Relaxed structures: Sc3NiAl5

One point defect at a time was put into Sc3NiAl5: Al vacancy (9-fold site); Sc-on-Al antisite (6-fold site); Ar interstitial. The perfect cell has 27 atoms. Its lattice was held, and the atoms relaxed.

Sc3NiAl5 (P31m), relaxed in r2SCAN:
{"group": "P31m", "cell": {"a": 6.69, "c": 4.077}, "sites": [["Al", "2b", "1/3", "2/3", 0.4998], ["Al", "3c", 0, 0.2319, 0.5002], ["Ni", "1a", 0, 0, 0.0001], ["Sc", "3c", 0, 0.5938, 0.9999]]}

Sc3NiAl5 (P31m), relaxed in PBEsol:
{"group": "P31m", "cell": {"a": 6.674, "c": 4.034}, "sites": [["Al", "2b", "1/3", "2/3", 0.5002], ["Al", "3c", 0, 0.7674, 0.4998], ["Ni", "1a", 0, 0, 0.9999], ["Sc", "3c", 0, 0.4053, 0.0001]]}

A neutral Al vacancy (9-fold site) in Sc3NiAl5 (P31m), 27-atom cell, relaxed in r2SCAN:
{"group": "R3", "cell": {"a": 11.587, "c": 12.23}, "sites": [["Al", "3a", 0, 0, 0.4955], ["Al", "3a", 0, 0, 0.8378], ["Al", "9b", 0.0026, 0.6682, 0.4999], ["Al", "9b", 0.1541, 0.4117, 0.5003], ["Al", "9b", 0.1541, 0.4096, 0.1663], ["Al", "9b", 0.1549, 0.4101, 0.8336], ["Ni", "9b", 0.0012, 0.3338, 0.9999], ["Sc", "9b", 0.0636, 0.8659, 0.0041], ["Sc", "9b", 0.0637, 0.8669, 0.6668], ["Sc", "9b", 0.0643, 0.8662, 0.3291]]}

A neutral Al vacancy (9-fold site) in Sc3NiAl5 (P31m), 27-atom cell, relaxed in PBEsol:
{"group": "R3", "cell": {"a": 11.559, "c": 12.102}, "sites": [["Al", "3a", 0, 0, 0.4958], ["Al", "3a", 0, 0, 0.8374], ["Al", "9b", 0.0029, 0.6684, 0.4999], ["Al", "9b", 0.1541, 0.412, 0.5002], ["Al", "9b", 0.1548, 0.4099, 0.1663], ["Al", "9b", 0.1564, 0.4119, 0.8336], ["Ni", "9b", 0.0014, 0.3337, 0.9999], ["Sc", "9b", 0.0638, 0.8666, 0.0046], ["Sc", "9b", 0.0646, 0.8674, 0.6667], ["Sc", "9b", 0.0647, 0.867, 0.3288]]}

A neutral Sc-on-Al antisite (6-fold site) in Sc3NiAl5 (P31m), 27-atom cell, relaxed in r2SCAN:
27
Lattice="3.3448 -5.7933 -4.0768 -6.6895 0 -4.0768 3.3448 5.7933 -4.0768" pbc="T T T"
Al -0.759 -1.415 -10.196
Al 1.605 -0.05 -10.196
Sc -0.753 1.305 -10.193
Sc -1.945 -3.417 -8.183
Sc 3.932 -0.024 -8.183
Sc -2.002 3.468 -8.159
Ni -3.324 5.758 -8.17
Sc 1.371 -2.375 -8.149
Ni 0.031 -0.053 -8.144
Sc -2.751 -0.007 -8.136
Sc 1.381 2.379 -8.136
Al -0.779 1.35 -6.183
Al -0.014 -3.854 -6.109
Al -3.326 -1.87 -6.107
Al 3.344 -1.915 -6.109
Al -0.767 -1.338 -6.097
Al 1.543 -0.005 -6.097
Al -3.344 1.925 -6.126
Al 3.283 1.946 -6.107
Al 0.004 3.858 -6.126
Sc 1.338 -2.317 -4.078
Sc -2.688 0.032 -4.067
Ni -0.012 0.021 -4.074
Sc 1.316 2.344 -4.067
Al -0.793 -1.331 -2.052
Al 1.549 0.021 -2.052
Al -0.783 1.356 -1.973

A neutral Sc-on-Al antisite (6-fold site) in Sc3NiAl5 (P31m), 27-atom cell, relaxed in PBEsol:
27
Lattice="3.3369 -5.7797 -4.034 -6.6738 0 -4.034 3.3369 5.7797 -4.034" pbc="T T T"
Al -0.764 -1.408 -10.09
Al 1.601 -0.042 -10.09
Sc -0.753 1.305 -10.085
Sc -1.945 -3.418 -8.094
Sc 1.363 -2.361 -8.065
Ni 0.031 -0.054 -8.061
Sc -2.731 -0.008 -8.051
Sc 3.932 -0.025 -8.094
Sc 1.373 2.361 -8.051
Sc -2.001 3.465 -8.075
Ni -3.316 5.743 -8.081
Al -0.78 1.35 -6.117
Al -3.337 1.923 -6.064
Al 0.003 3.851 -6.064
Al -0.01 -3.845 -6.044
Al -3.321 -1.873 -6.043
Al 3.335 -1.914 -6.044
Al -0.769 -1.34 -6.029
Al 1.545 -0.004 -6.029
Al 3.282 1.94 -6.043
Sc 1.332 -2.307 -4.032
Sc -2.678 0.034 -4.027
Ni -0.014 0.024 -4.03
Sc 1.31 2.336 -4.027
Al -0.795 -1.332 -2.033
Al 1.551 0.022 -2.033
Al -0.783 1.356 -1.954

A neutral Ar interstitial in Sc3NiAl5 (P31m), 27-atom cell, relaxed in r2SCAN:
28
Lattice="3.3448 -5.7933 -4.0768 -6.6895 0 -4.0768 3.3448 5.7933 -4.0768" pbc="T T T"
Al -0.784 -1.335 -10.129
Al 1.548 0.011 -10.129
Al -0.815 1.412 -9.169
Sc 1.427 -2.472 -8.178
Ni -3.185 5.516 -8.204
Sc -1.807 -3.351 -8.139
Sc -2.861 -0.112 -8.079
Sc 3.805 -0.111 -8.139
Sc 1.528 2.422 -8.079
Sc -2.037 3.529 -8.067
Ni 0.15 -0.259 -8.043
Al -0.769 1.333 -6.224
Al 0.052 -3.878 -6.051
Al 3.332 -1.984 -6.051
Al -0.801 -1.363 -6.084
Al 1.581 0.012 -6.084
Al -3.336 1.924 -6.14
Al 0.002 3.851 -6.14
Al -3.359 -1.943 -5.964
Al 3.362 1.937 -5.964
Sc 1.215 -2.105 -4.052
Ni -0.022 0.037 -4.14
Sc -2.733 0.053 -4.063
Sc 1.321 2.394 -4.063
Ar 2.43 -4.209 -3.583
Al -0.763 1.322 -2.31
Al -0.821 -1.329 -2.017
Al 1.562 0.046 -2.017

A neutral Ar interstitial in Sc3NiAl5 (P31m), 27-atom cell, relaxed in PBEsol:
28
Lattice="3.3369 -5.7797 -4.034 -6.6738 0 -4.034 3.3369 5.7797 -4.034" pbc="T T T"
Al -0.789 -1.325 -10.031
Al 1.542 0.021 -10.031
Al -0.822 1.424 -9.033
Sc -1.809 -3.358 -8.056
Sc 1.427 -2.471 -8.094
Sc 3.813 -0.112 -8.056
Ni -3.199 5.542 -8.139
Ni 0.157 -0.272 -7.963
Sc -2.847 -0.127 -7.994
Sc 1.533 2.402 -7.994
Sc -2.048 3.547 -7.988
Al -0.767 1.329 -6.154
Al -3.328 1.926 -6.092
Al -0.004 3.845 -6.092
Al 0.057 -3.872 -5.987
Al 3.324 -1.985 -5.987
Al -0.801 -1.37 -6.019
Al 1.587 0.009 -6.019
Al -3.352 -1.948 -5.898
Al 3.363 1.929 -5.898
Ni -0.022 0.038 -4.093
Sc 1.216 -2.106 -4.013
Sc -2.716 0.062 -4.03
Sc 1.305 2.383 -4.03
Ar 2.419 -4.19 -3.504
Al -0.759 1.315 -2.253
Al -0.823 -1.336 -2.009
Al 1.568 0.045 -2.009
